Relaxed surfaces of Ba8Pd8O23 (P-1)

Miller indices refer to the conventional cell with roughly a = 10.7 Å, b = 11.3 Å, c = 9.9 Å, alpha = 90.0°, beta = 90.2°, gamma = 90.0°. A slab's termination, or an adsorbate's site, needn't be the most stable one. Unless it was free, the lattice is the bulk crystal's, which may come from another functional.

A (001) slab with CO added as an adsorbate (16 Ba, 1 C, 47 O and 16 Pd atoms), relaxed in r2SCAN with the first 31 atoms held:
80
Lattice="10.7211 0 0 0.0099 11.3792 0 0 0 23.9866" pbc="T T F"
O 7.243 1.385 6.706
O 6.14 7.079 6.74
Ba 6.705 4.216 6.845
O 0.767 7.084 6.785
Ba 6.704 9.949 6.846
Ba 1.193 4.37 6.91
Ba 1.191 9.8 6.9
O 4.613 0.041 7.532
O 9.979 0.039 7.522
O 4.623 2.741 7.526
O 9.977 2.742 7.511
O 3.391 5.749 7.564
O 8.79 5.75 7.564
O 3.394 8.416 7.557
O 8.789 8.432 7.566
Pd 0.6 1.394 8.214
Pd 3.235 1.395 8.175
Pd 5.927 1.388 8.235
Pd 8.623 1.388 8.186
Pd 4.769 7.085 8.215
Pd 2.101 7.086 8.296
Pd 7.458 7.089 8.254
Pd 10.121 7.093 8.267
O 1.928 0.056 8.899
O 1.93 2.739 8.896
O 7.301 0.063 8.962
O 7.296 2.715 8.952
O 0.723 5.776 9.048
O 6.098 5.769 8.981
O 0.727 8.411 9.036
O 6.094 8.408 8.968
O 4.669 1.402 9.808
O 9.84 1.389 9.796
O 3.461 7.086 9.779
O 8.786 7.104 9.789
Ba 4.052 4.218 9.947
Ba 9.344 4.229 9.945
Ba 4.025 9.976 9.961
Ba 9.361 9.972 10.059
Ba 1.349 1.399 11.43
Ba 6.724 1.402 11.526
Ba 1.348 7.184 11.508
Ba 6.673 7.19 11.547
O 1.933 4.29 11.693
O 7.251 4.301 11.707
O 0.787 10 11.727
O 6.078 9.991 11.686
O 9.991 2.977 12.436
O 9.993 5.613 12.422
O 4.619 2.984 12.526
O 4.619 5.624 12.513
O 3.399 8.677 12.51
O 3.396 11.325 12.496
O 8.782 11.354 12.648
O 8.78 8.637 12.655
Pd 0.597 4.297 13.199
Pd 3.257 4.304 13.231
Pd 8.614 4.302 13.177
Pd 4.765 10.003 13.227
Pd 5.946 4.305 13.276
Pd 2.084 10.003 13.287
Pd 7.432 10 13.398
Pd 10.135 10.001 13.389
O 1.918 2.958 13.913
O 7.329 2.974 13.927
O 1.913 5.648 13.913
O 7.334 5.64 13.919
O 0.766 8.655 14.024
O 6.045 8.663 13.979
O 6.052 11.343 13.967
O 0.767 11.352 14.011
Ba 3.967 1.435 14.641
Ba 9.577 1.663 14.63
Ba 9.584 6.939 14.627
Ba 3.971 7.181 14.644
O 4.57 4.314 14.749
O 9.957 4.302 14.692
O 3.457 10.008 14.759
C 8.771 9.98 14.856
O 8.786 9.91 16.037

A (001) slab with CO added as an adsorbate (16 Ba, 1 C, 47 O and 16 Pd atoms), relaxed in r2SCAN with the first 31 atoms held:
80
Lattice="10.7211 0 0 0.0099 11.3792 0 0 0 23.9866" pbc="T T F"
O 7.243 1.385 6.706
O 6.14 7.079 6.74
Ba 6.705 4.216 6.845
O 0.767 7.084 6.785
Ba 6.704 9.949 6.846
Ba 1.193 4.37 6.91
Ba 1.191 9.8 6.9
O 4.613 0.041 7.532
O 9.979 0.039 7.522
O 4.623 2.741 7.526
O 9.977 2.742 7.511
O 3.391 5.749 7.564
O 8.79 5.75 7.564
O 3.394 8.416 7.557
O 8.789 8.432 7.566
Pd 0.6 1.394 8.214
Pd 3.235 1.395 8.175
Pd 5.927 1.388 8.235
Pd 8.623 1.388 8.186
Pd 4.769 7.085 8.215
Pd 2.101 7.086 8.296
Pd 7.458 7.089 8.254
Pd 10.121 7.093 8.267
O 1.928 0.056 8.899
O 1.93 2.739 8.896
O 7.301 0.063 8.962
O 7.296 2.715 8.952
O 0.723 5.776 9.048
O 6.098 5.769 8.981
O 0.727 8.411 9.036
O 6.094 8.408 8.968
O 4.667 1.397 9.808
O 9.844 1.388 9.795
O 3.462 7.089 9.779
O 8.786 7.103 9.786
Ba 4.052 4.216 9.947
Ba 9.352 4.228 9.952
Ba 4.002 9.972 9.961
Ba 9.353 9.969 10.034
Ba 1.36 1.422 11.454
Ba 6.73 1.424 11.521
Ba 1.367 7.159 11.53
Ba 6.674 7.166 11.54
O 1.934 4.288 11.69
O 7.253 4.301 11.697
O 0.851 9.999 11.705
O 6.064 9.99 11.682
O 9.992 2.982 12.434
O 9.996 5.612 12.425
O 4.622 2.98 12.51
O 4.62 5.622 12.498
O 3.42 8.674 12.53
O 3.414 11.323 12.519
O 8.792 8.651 12.598
O 8.792 11.333 12.592
Pd 0.598 4.297 13.207
Pd 3.26 4.3 13.224
Pd 8.617 4.303 13.178
Pd 4.79 10 13.246
Pd 5.948 4.304 13.263
Pd 2.094 10 13.301
Pd 7.482 9.995 13.308
Pd 10.116 9.997 13.292
O 1.929 2.957 13.91
O 7.323 2.974 13.918
O 1.929 5.641 13.914
O 7.326 5.639 13.912
O 6.102 11.347 13.948
O 0.743 8.647 13.983
O 6.094 8.649 13.956
O 0.746 11.349 13.976
Ba 4.013 1.443 14.637
Ba 9.528 1.599 14.607
Ba 9.531 7.001 14.592
Ba 4.016 7.167 14.64
O 4.577 4.31 14.738
O 9.952 4.307 14.688
O 3.478 10.002 14.773
C 9.459 10.264 16.204
O 9.535 9.249 16.718

A (001) slab with CO added as an adsorbate (16 Ba, 1 C, 47 O and 16 Pd atoms), relaxed in r2SCAN with the first 31 atoms held:
80
Lattice="10.7211 0 0 0.0099 11.3792 0 0 0 23.9866" pbc="T T F"
O 7.243 1.385 6.706
O 6.14 7.079 6.74
Ba 6.705 4.216 6.845
O 0.767 7.084 6.785
Ba 6.704 9.949 6.846
Ba 1.193 4.37 6.91
Ba 1.191 9.8 6.9
O 4.613 0.041 7.532
O 9.979 0.039 7.522
O 4.623 2.741 7.526
O 9.977 2.742 7.511
O 3.391 5.749 7.564
O 8.79 5.75 7.564
O 3.394 8.416 7.557
O 8.789 8.432 7.566
Pd 0.6 1.394 8.214
Pd 3.235 1.395 8.175
Pd 5.927 1.388 8.235
Pd 8.623 1.388 8.186
Pd 4.769 7.085 8.215
Pd 2.101 7.086 8.296
Pd 7.458 7.089 8.254
Pd 10.121 7.093 8.267
O 1.928 0.056 8.899
O 1.93 2.739 8.896
O 7.301 0.063 8.962
O 7.296 2.715 8.952
O 0.723 5.776 9.048
O 6.098 5.769 8.981
O 0.727 8.411 9.036
O 6.094 8.408 8.968
O 4.685 1.384 9.822
O 9.863 1.4 9.771
O 3.459 7.096 9.785
O 8.784 7.099 9.786
Ba 4.032 4.21 9.95
Ba 9.338 4.223 9.944
Ba 4.014 9.967 10.028
Ba 9.384 9.991 10.004
Ba 1.312 1.4 11.457
Ba 6.715 1.406 11.54
Ba 6.684 7.111 11.516
Ba 1.339 7.179 11.51
O 1.861 4.288 11.665
O 7.147 4.306 11.683
O 0.971 9.969 11.654
O 6.042 9.752 11.947
O 8.872 0.013 12.33
O 9.895 2.956 12.395
O 9.918 5.585 12.387
O 4.53 3.024 12.509
O 4.522 5.674 12.537
O 3.544 11.286 12.541
O 8.838 8.661 12.589
O 3.402 8.66 12.728
Pd 0.5 4.255 13.165
Pd 3.165 4.316 13.214
Pd 8.526 4.298 13.152
Pd 10.13 10.058 13.175
Pd 5.856 4.345 13.268
Pd 2.089 10.059 13.329
Pd 7.61 10.008 13.397
Pd 4.757 9.998 13.457
O 0.704 0.064 13.858
O 1.862 2.94 13.874
O 7.22 2.984 13.903
O 1.76 5.62 13.909
O 7.273 5.656 13.884
O 0.752 8.733 14.016
O 6.141 11.354 14.047
Ba 9.408 1.541 14.521
O 9.869 4.25 14.65
Ba 9.653 6.973 14.622
Ba 4.014 1.513 14.669
O 4.47 4.345 14.746
O 5.674 8.606 14.683
Ba 3.568 7.092 14.814
C 6.94 8.814 14.8
O 3.36 10.17 14.89
O 7.624 8.347 15.71

A (001) slab with CO added as an adsorbate (16 Ba, 1 C, 47 O and 16 Pd atoms), relaxed in r2SCAN with the first 31 atoms held:
80
Lattice="10.7211 0 0 0.0099 11.3792 0 0 0 23.9866" pbc="T T F"
O 7.243 1.385 6.706
O 6.14 7.079 6.74
Ba 6.705 4.216 6.845
O 0.767 7.084 6.785
Ba 6.704 9.949 6.846
Ba 1.193 4.37 6.91
Ba 1.191 9.8 6.9
O 4.613 0.041 7.532
O 9.979 0.039 7.522
O 4.623 2.741 7.526
O 9.977 2.742 7.511
O 3.391 5.749 7.564
O 8.79 5.75 7.564
O 3.394 8.416 7.557
O 8.789 8.432 7.566
Pd 0.6 1.394 8.214
Pd 3.235 1.395 8.175
Pd 5.927 1.388 8.235
Pd 8.623 1.388 8.186
Pd 4.769 7.085 8.215
Pd 2.101 7.086 8.296
Pd 7.458 7.089 8.254
Pd 10.121 7.093 8.267
O 1.928 0.056 8.899
O 1.93 2.739 8.896
O 7.301 0.063 8.962
O 7.296 2.715 8.952
O 0.723 5.776 9.048
O 6.098 5.769 8.981
O 0.727 8.411 9.036
O 6.094 8.408 8.968
O 4.667 1.403 9.807
O 9.839 1.389 9.798
O 3.461 7.086 9.779
O 8.786 7.103 9.789
Ba 4.051 4.218 9.946
Ba 9.344 4.229 9.945
Ba 4.022 9.975 9.958
Ba 9.36 9.972 10.063
Ba 1.346 1.399 11.431
Ba 6.727 1.404 11.526
Ba 1.347 7.184 11.508
Ba 6.672 7.187 11.544
O 1.931 4.29 11.692
O 7.249 4.301 11.706
O 0.785 10.002 11.724
O 6.075 9.992 11.684
O 9.989 2.981 12.436
O 9.992 5.616 12.421
O 4.618 2.983 12.525
O 4.616 5.622 12.512
O 3.397 8.678 12.507
O 3.394 11.325 12.496
O 8.779 8.636 12.649
O 8.781 11.354 12.649
Pd 0.595 4.3 13.197
Pd 3.255 4.303 13.229
Pd 8.612 4.305 13.176
Pd 4.763 10.002 13.224
Pd 5.945 4.305 13.275
Pd 2.081 10.003 13.285
Pd 7.428 9.996 13.39
Pd 10.131 9.999 13.389
O 1.914 2.958 13.912
O 7.329 2.976 13.926
O 1.914 5.647 13.911
O 7.33 5.641 13.917
O 0.764 8.652 14.02
O 6.04 8.659 13.972
O 0.763 11.349 14.012
O 6.049 11.34 13.965
Ba 3.967 1.435 14.642
Ba 9.586 1.669 14.636
Ba 9.574 6.948 14.623
Ba 3.966 7.181 14.642
O 4.568 4.313 14.747
O 9.956 4.31 14.69
O 3.457 10.005 14.756
C 8.758 10 14.856
O 8.768 10.01 16.039

A (001) slab with H2O added as an adsorbate (16 Ba, 2 H, 47 O and 16 Pd atoms), relaxed in r2SCAN with the first 31 atoms held:
81
Lattice="10.7211 0 0 0.0099 11.3792 0 0 0 23.9866" pbc="T T F"
O 7.243 1.385 6.706
O 6.14 7.079 6.74
Ba 6.705 4.216 6.845
O 0.767 7.084 6.785
Ba 6.704 9.949 6.846
Ba 1.193 4.37 6.91
Ba 1.191 9.8 6.9
O 4.613 0.041 7.532
O 9.979 0.039 7.522
O 4.623 2.741 7.526
O 9.977 2.742 7.511
O 3.391 5.749 7.564
O 8.79 5.75 7.564
O 3.394 8.416 7.557
O 8.789 8.432 7.566
Pd 0.6 1.394 8.214
Pd 3.235 1.395 8.175
Pd 5.927 1.388 8.235
Pd 8.623 1.388 8.186
Pd 4.769 7.085 8.215
Pd 2.101 7.086 8.296
Pd 7.458 7.089 8.254
Pd 10.121 7.093 8.267
O 1.928 0.056 8.899
O 1.93 2.739 8.896
O 7.301 0.063 8.962
O 7.296 2.715 8.952
O 0.723 5.776 9.048
O 6.098 5.769 8.981
O 0.727 8.411 9.036
O 6.094 8.408 8.968
O 4.668 1.396 9.807
O 9.844 1.389 9.794
O 3.462 7.09 9.779
O 8.785 7.103 9.786
Ba 4.059 4.216 9.943
Ba 9.35 4.232 9.951
Ba 4.003 9.972 9.962
Ba 9.358 9.967 10.034
Ba 1.367 1.429 11.443
Ba 6.735 1.421 11.518
Ba 1.384 7.156 11.527
Ba 6.673 7.175 11.561
O 1.934 4.29 11.681
O 7.261 4.309 11.699
O 0.889 9.995 11.677
O 6.078 9.982 11.683
O 9.989 2.977 12.435
O 9.998 5.619 12.439
O 4.634 2.985 12.5
O 4.625 5.622 12.496
O 3.442 8.682 12.539
O 3.434 11.334 12.498
O 8.804 8.641 12.629
O 8.81 11.324 12.589
Pd 0.602 4.295 13.202
Pd 3.264 4.301 13.213
Pd 8.621 4.304 13.18
Pd 4.809 10.011 13.248
Pd 5.953 4.307 13.261
Pd 2.119 10.024 13.276
Pd 7.494 9.996 13.324
Pd 10.132 10.001 13.28
O 1.934 2.953 13.897
O 7.329 2.971 13.915
O 1.93 5.634 13.897
O 7.334 5.639 13.921
O 0.755 11.365 13.946
O 6.12 11.364 13.944
O 0.775 8.653 13.97
O 6.1 8.667 13.98
Ba 4.034 1.461 14.63
Ba 9.54 1.603 14.585
Ba 9.54 6.974 14.631
O 4.578 4.306 14.73
O 9.959 4.297 14.689
Ba 3.992 7.162 14.707
O 3.486 10.046 14.766
H 1.31 8.375 15.388
O 1.668 8.03 16.278
H 1.936 8.834 16.732

A (001) slab with H2O added as an adsorbate (16 Ba, 2 H, 47 O and 16 Pd atoms), relaxed in r2SCAN with the first 31 atoms held:
81
Lattice="10.7211 0 0 0.0099 11.3792 0 0 0 23.9866" pbc="T T F"
O 7.243 1.385 6.706
O 6.14 7.079 6.74
Ba 6.705 4.216 6.845
O 0.767 7.084 6.785
Ba 6.704 9.949 6.846
Ba 1.193 4.37 6.91
Ba 1.191 9.8 6.9
O 4.613 0.041 7.532
O 9.979 0.039 7.522
O 4.623 2.741 7.526
O 9.977 2.742 7.511
O 3.391 5.749 7.564
O 8.79 5.75 7.564
O 3.394 8.416 7.557
O 8.789 8.432 7.566
Pd 0.6 1.394 8.214
Pd 3.235 1.395 8.175
Pd 5.927 1.388 8.235
Pd 8.623 1.388 8.186
Pd 4.769 7.085 8.215
Pd 2.101 7.086 8.296
Pd 7.458 7.089 8.254
Pd 10.121 7.093 8.267
O 1.928 0.056 8.899
O 1.93 2.739 8.896
O 7.301 0.063 8.962
O 7.296 2.715 8.952
O 0.723 5.776 9.048
O 6.098 5.769 8.981
O 0.727 8.411 9.036
O 6.094 8.408 8.968
O 4.668 1.399 9.808
O 9.844 1.389 9.797
O 3.462 7.088 9.778
O 8.786 7.102 9.786
Ba 4.049 4.214 9.947
Ba 9.35 4.228 9.955
Ba 3.998 9.974 9.96
Ba 9.357 9.97 10.033
Ba 1.359 1.418 11.454
Ba 6.735 1.421 11.525
Ba 1.372 7.16 11.528
Ba 6.666 7.174 11.532
O 1.926 4.282 11.697
O 7.254 4.305 11.701
O 0.884 9.999 11.685
O 6.059 9.994 11.668
O 9.988 5.617 12.434
O 4.62 2.975 12.526
O 9.985 2.986 12.455
O 4.608 5.617 12.493
O 3.442 8.668 12.522
O 3.425 11.321 12.523
O 8.804 8.656 12.585
O 8.806 11.341 12.612
Pd 0.592 4.304 13.215
Pd 3.254 4.298 13.229
Pd 8.613 4.314 13.187
Pd 4.799 9.99 13.24
Pd 5.94 4.314 13.26
Pd 2.109 9.99 13.291
Pd 7.497 9.988 13.301
Pd 10.135 9.995 13.274
O 1.914 2.961 13.927
O 7.315 2.989 13.92
O 1.928 5.646 13.913
O 7.319 5.655 13.906
O 6.104 8.637 13.939
O 6.107 11.341 13.94
O 0.753 8.634 13.963
O 0.771 11.339 13.967
Ba 9.525 7.026 14.588
Ba 4.019 7.166 14.648
Ba 3.957 1.433 14.679
Ba 9.628 1.603 14.664
O 4.575 4.319 14.737
O 9.948 4.326 14.698
O 3.487 9.987 14.77
H 6.689 0.66 15.339
H 6.984 2.167 15.389
O 6.973 1.371 15.976

A (001) slab (16 Ba, 46 O and 16 Pd atoms), relaxed in r2SCAN with the first 31 atoms held:
78
Lattice="10.7211 0 0 0.0099 11.3792 0 0 0 23.9866" pbc="T T F"
O 7.243 1.385 6.706
O 6.14 7.079 6.74
Ba 6.705 4.216 6.845
O 0.767 7.084 6.785
Ba 6.704 9.949 6.846
Ba 1.193 4.37 6.91
Ba 1.191 9.8 6.9
O 4.613 0.041 7.532
O 9.979 0.039 7.522
O 4.623 2.741 7.526
O 9.977 2.742 7.511
O 3.391 5.749 7.564
O 8.79 5.75 7.564
O 3.394 8.416 7.557
O 8.789 8.432 7.566
Pd 0.6 1.394 8.214
Pd 3.235 1.395 8.175
Pd 5.927 1.388 8.235
Pd 8.623 1.388 8.186
Pd 4.769 7.085 8.215
Pd 2.101 7.086 8.296
Pd 7.458 7.089 8.254
Pd 10.121 7.093 8.267
O 1.928 0.056 8.899
O 1.93 2.739 8.896
O 7.301 0.063 8.962
O 7.296 2.715 8.952
O 0.723 5.776 9.048
O 6.098 5.769 8.981
O 0.727 8.411 9.036
O 6.094 8.408 8.968
O 4.666 1.398 9.807
O 9.844 1.39 9.796
O 3.462 7.088 9.779
O 8.786 7.102 9.786
Ba 4.052 4.217 9.946
Ba 9.351 4.228 9.954
Ba 3.998 9.972 9.963
Ba 9.355 9.97 10.032
Ba 1.367 1.419 11.45
Ba 6.727 1.418 11.52
Ba 1.372 7.162 11.529
Ba 6.67 7.173 11.537
O 1.937 4.287 11.699
O 7.261 4.302 11.703
O 0.878 10.001 11.689
O 6.057 9.992 11.675
O 9.996 2.979 12.448
O 10.001 5.614 12.435
O 4.629 2.981 12.516
O 4.624 5.62 12.502
O 3.427 8.675 12.531
O 3.422 11.326 12.521
O 8.794 8.652 12.588
O 8.794 11.336 12.587
Pd 0.602 4.297 13.217
Pd 3.265 4.3 13.23
Pd 8.622 4.304 13.187
Pd 4.796 10.001 13.248
Pd 5.954 4.305 13.268
Pd 2.1 10.002 13.297
Pd 7.487 9.994 13.31
Pd 10.123 9.997 13.271
O 1.934 2.958 13.92
O 7.33 2.975 13.926
O 1.933 5.64 13.919
O 7.332 5.642 13.917
O 0.745 8.647 13.972
O 6.099 8.648 13.957
O 6.109 11.347 13.952
O 0.744 11.351 13.963
Ba 4.017 1.44 14.637
Ba 9.537 1.592 14.585
Ba 9.529 7.019 14.575
Ba 4.018 7.173 14.638
O 4.584 4.311 14.743
O 9.955 4.307 14.698
O 3.481 10.003 14.776
